Relaxed crystal structures

CaMg14FeO16 (Pmmm), relaxed in r2SCAN+U+rVV10:
{"group": "Pmmm", "cell": {"a": 4.279, "b": 8.465, "c": 8.512}, "sites": [["Ca", "1a", 0, 0, 0], ["Mg", "1c", 0, 0, 0.5], ["Mg", "1g", 0, 0.5, 0.5], ["Mg", "2o", 0.5, 0.2557, 0], ["Mg", "2p", 0.5, 0.2512, 0.5], ["Mg", "2s", 0.5, 0, 0.2559], ["Mg", "2t", 0.5, 0.5, 0.2501], ["Mg", "4u", 0, 0.2535, 0.255], ["Fe", "1e", 0, 0.5, 0], ["O", "1b", 0.5, 0, 0], ["O", "1d", 0.5, 0, 0.5], ["O", "1f", 0.5, 0.5, 0], ["O", "1h", 0.5, 0.5, 0.5], ["O", "2m", 0, 0.2621, 0], ["O", "2n", 0, 0.251, 0.5], ["O", "2q", 0, 0, 0.2635], ["O", "2r", 0, 0.5, 0.26], ["O", "4v", 0.5, 0.25, 0.2494]]}

CaFeO2 (P-421m), relaxed in r2SCAN+U+rVV10:
{"group": "P-42_1m", "cell": {"a": 5.503, "c": 3.335}, "sites": [["Ca", "2c", 0, 0.5, 0.4236], ["Fe", "2a", 0, 0, 0], ["O", "4e", 0.224, 0.724, 0.8948]]}

CaO (Fm-3m), relaxed in r2SCAN+U+rVV10:
{"group": "Fm-3m", "cell": {"a": 4.78}, "sites": [["Ca", "4a", 0, 0, 0], ["O", "4b", 0.5, 0.5, 0.5]]}

FeO (C2/c), relaxed in r2SCAN+U+rVV10:
{"group": "C2/c", "cell": {"a": 5.4, "b": 3.052, "c": 5.33, "beta": 111.94}, "sites": [["Fe", "4c", 0.25, 0.25, 0], ["O", "4e", 0, 0.2061, 0.25]]}

FeO (C2/c), relaxed in HSE06:
{"group": "C2/c", "cell": {"a": 5.403, "b": 3.051, "c": 5.34, "beta": 112.17}, "sites": [["Fe", "4c", 0.25, 0.25, 0], ["O", "4e", 0, 0.2014, 0.25]]}

Fe9O10 (P-1), relaxed in r2SCAN+U+rVV10:
{"group": "P-1", "cell": {"a": 5.274, "b": 6.035, "c": 6.784, "alpha": 102.97, "beta": 97, "gamma": 107.56}, "sites": [["Fe", "1a", 0, 0, 0], ["Fe", "2i", 0.1903, 0.8867, 0.3863], ["Fe", "2i", 0.2052, 0.4057, 0.3844], ["Fe", "2i", 0.3767, 0.7921, 0.8019], ["Fe", "2i", 0.4107, 0.3047, 0.8011], ["O", "2i", 0.1121, 0.9443, 0.7028], ["O", "2i", 0.1235, 0.4436, 0.6815], ["O", "2i", 0.3169, 0.327, 0.1095], ["O", "2i", 0.3299, 0.8634, 0.097], ["O", "2i", 0.495, 0.2312, 0.4823]]}

MgO (Fm-3m), relaxed in r2SCAN+U+rVV10:
{"group": "Fm-3m", "cell": {"a": 4.196}, "sites": [["Mg", "4a", 0, 0, 0], ["O", "4b", 0.5, 0.5, 0.5]]}

Fe11O12 (P-1), relaxed in r2SCAN+U+rVV10:
{"group": "P-1", "cell": {"a": 6.135, "b": 6.758, "c": 6.69, "alpha": 72.22, "beta": 63.82, "gamma": 76.27}, "sites": [["Fe", "1a", 0, 0, 0], ["Fe", "2i", 0.0912, 0.3163, 0.171], ["Fe", "2i", 0.1715, 0.6722, 0.3319], ["Fe", "2i", 0.268, 0.9974, 0.478], ["Fe", "2i", 0.3375, 0.3248, 0.6825], ["Fe", "2i", 0.407, 0.681, 0.8427], ["O", "2i", 0.0559, 0.6561, 0.0783], ["O", "2i", 0.0857, 0.9947, 0.2643], ["O", "2i", 0.2273, 0.3449, 0.414], ["O", "2i", 0.2945, 0.6638, 0.5951], ["O", "2i", 0.3817, 0.9873, 0.7473], ["O", "2i", 0.4554, 0.3573, 0.9158]]}

Ca2Fe7O11 (C2/m), relaxed in r2SCAN+U+rVV10:
{"group": "C2/m", "cell": {"a": 10.086, "b": 3.037, "c": 14.06, "beta": 101.31}, "sites": [["Ca", "4i", 0.415, 0, 0.7745], ["Fe", "2a", 0, 0, 0], ["Fe", "4i", 0.1258, 0, 0.451], ["Fe", "4i", 0.2946, 0, 0.1004], ["Fe", "4i", 0.3685, 0, 0.3554], ["O", "2d", 0, 0.5, 0.5], ["O", "4i", 0.007, 0, 0.6723], ["O", "4i", 0.0634, 0, 0.8771], ["O", "4i", 0.2371, 0, 0.5919], ["O", "4i", 0.2561, 0, 0.2282], ["O", "4i", 0.3355, 0, 0.9512]]}

CaFe2O4 (Cmcm), relaxed in r2SCAN+U+rVV10:
{"group": "Cmcm", "cell": {"a": 3.027, "b": 9.852, "c": 9.973}, "sites": [["Ca", "4c", 0, 0.1118, 0.25], ["Fe", "8f", 0, 0.3654, 0.0718], ["O", "4a", 0, 0, 0], ["O", "4c", 0, 0.439, 0.25], ["O", "8f", 0, 0.268, 0.6078]]}

CaFe2O4 (Pnma), relaxed in r2SCAN+U+rVV10:
{"group": "Pnma", "cell": {"a": 9.197, "b": 3.014, "c": 10.685}, "sites": [["Ca", "4c", 0.2437, 0.25, 0.1547], ["Fe", "4c", 0.0668, 0.25, 0.3879], ["Fe", "4c", 0.0819, 0.25, 0.895], ["O", "4c", 0.0823, 0.25, 0.5739], ["O", "4c", 0.2924, 0.25, 0.8364], ["O", "4c", 0.3799, 0.25, 0.5243], ["O", "4c", 0.4764, 0.25, 0.2824]]}

Ca4Fe9O17 (P1), relaxed in r2SCAN+U+rVV10:
{"group": "P1", "cell": {"a": 5.997, "b": 6, "c": 11.362, "alpha": 82.31, "beta": 82.19, "gamma": 60.03}, "sites": [["Ca", "1a", 0, 0, 0], ["Ca", "1a", 0.087, 0.0843, 0.4909], ["Ca", "1a", 0.3311, 0.3333, 0.0005], ["Ca", "1a", 0.75, 0.7474, 0.5021], ["Fe", "1a", 0.0432, 0.7045, 0.7478], ["Fe", "1a", 0.288, 0.7948, 0.2474], ["Fe", "1a", 0.2938, 0.2855, 0.2573], ["Fe", "1a", 0.3769, 0.043, 0.7474], ["Fe", "1a", 0.4172, 0.414, 0.517], ["Fe", "1a", 0.6682, 0.6696, 0.976], ["Fe", "1a", 0.7068, 0.375, 0.7483], ["Fe", "1a", 0.7925, 0.2891, 0.2471], ["Fe", "1a", 0.796, 0.788, 0.2394], ["O", "1a", 0.043, 0.0361, 0.7501], ["O", "1a", 0.116, 0.7039, 0.5737], ["O", "1a", 0.1309, 0.1417, 0.1496], ["O", "1a", 0.1467, 0.6483, 0.1493], ["O", "1a", 0.3669, 0.3753, 0.7693], ["O", "1a", 0.3851, 0.9693, 0.919], ["O", "1a", 0.3952, 0.1173, 0.5754], ["O", "1a", 0.4497, 0.4455, 0.3494], ["O", "1a", 0.4507, 0.9176, 0.3466], ["O", "1a", 0.6407, 0.6389, 0.1451], ["O", "1a", 0.647, 0.1325, 0.1496], ["O", "1a", 0.6841, 0.3842, 0.9194], ["O", "1a", 0.704, 0.3904, 0.5776], ["O", "1a", 0.7162, 0.7116, 0.7259], ["O", "1a", 0.934, 0.4484, 0.3448], ["O", "1a", 0.9346, 0.9461, 0.3455], ["O", "1a", 0.9703, 0.6848, 0.9222]]}

Ca4MgFe8O17 (P1), relaxed in r2SCAN+U+rVV10:
{"group": "P1", "cell": {"a": 5.979, "b": 5.982, "c": 11.371, "alpha": 82.44, "beta": 82.48, "gamma": 59.94}, "sites": [["Ca", "1a", 0, 0, 0], ["Ca", "1a", 0.0837, 0.0852, 0.4873], ["Ca", "1a", 0.3334, 0.3332, -0.0049], ["Ca", "1a", 0.7468, 0.748, 0.4968], ["Fe", "1a", 0.0424, 0.7069, 0.7439], ["Fe", "1a", 0.2885, 0.7957, 0.2441], ["Mg", "1a", 0.2936, 0.2876, 0.2532], ["Fe", "1a", 0.3771, 0.0436, 0.7436], ["Fe", "1a", 0.4139, 0.4162, 0.5116], ["Fe", "1a", 0.6702, 0.6697, 0.9732], ["Fe", "1a", 0.7064, 0.3761, 0.7443], ["Fe", "1a", 0.793, 0.2905, 0.2443], ["Fe", "1a", 0.7957, 0.7889, 0.2362], ["O", "1a", 0.0457, 0.0413, 0.7447], ["O", "1a", 0.116, 0.701, 0.5727], ["O", "1a", 0.1329, 0.1448, 0.1477], ["O", "1a", 0.1483, 0.6438, 0.1466], ["O", "1a", 0.371, 0.3683, 0.7666], ["O", "1a", 0.3809, 0.9715, 0.9175], ["O", "1a", 0.3929, 0.117, 0.5697], ["O", "1a", 0.4471, 0.445, 0.3444], ["O", "1a", 0.4467, 0.9243, 0.342], ["O", "1a", 0.6413, 0.6392, 0.1416], ["O", "1a", 0.6437, 0.1349, 0.1467], ["O", "1a", 0.6875, 0.3838, 0.9151], ["O", "1a", 0.6998, 0.3929, 0.5741], ["O", "1a", 0.7083, 0.7164, 0.7219], ["O", "1a", 0.9369, 0.4476, 0.3417], ["O", "1a", 0.9351, 0.9457, 0.342], ["O", "1a", 0.9678, 0.6879, 0.9155]]}

CaFe2O4 (Cmcm), relaxed in r2SCAN+U:
{"group": "Cmcm", "cell": {"a": 3.035, "b": 9.882, "c": 10.001}, "sites": [["Ca", "4c", 0, 0.1116, 0.25], ["Fe", "8f", 0, 0.3653, 0.0719], ["O", "4a", 0, 0, 0], ["O", "4c", 0, 0.439, 0.25], ["O", "8f", 0, 0.2678, 0.6075]]}
